Relaxed crystal structures

LiTiS2 (P-3m1), relaxed in HSE06:
{"group": "P-3m1", "cell": {"a": 3.536, "c": 6.107}, "sites": [["Ti", "1a", 0, 0, 0], ["Li", "1b", 0, 0, 0.5], ["S", "2d", "1/3", "2/3", 0.2335]]}
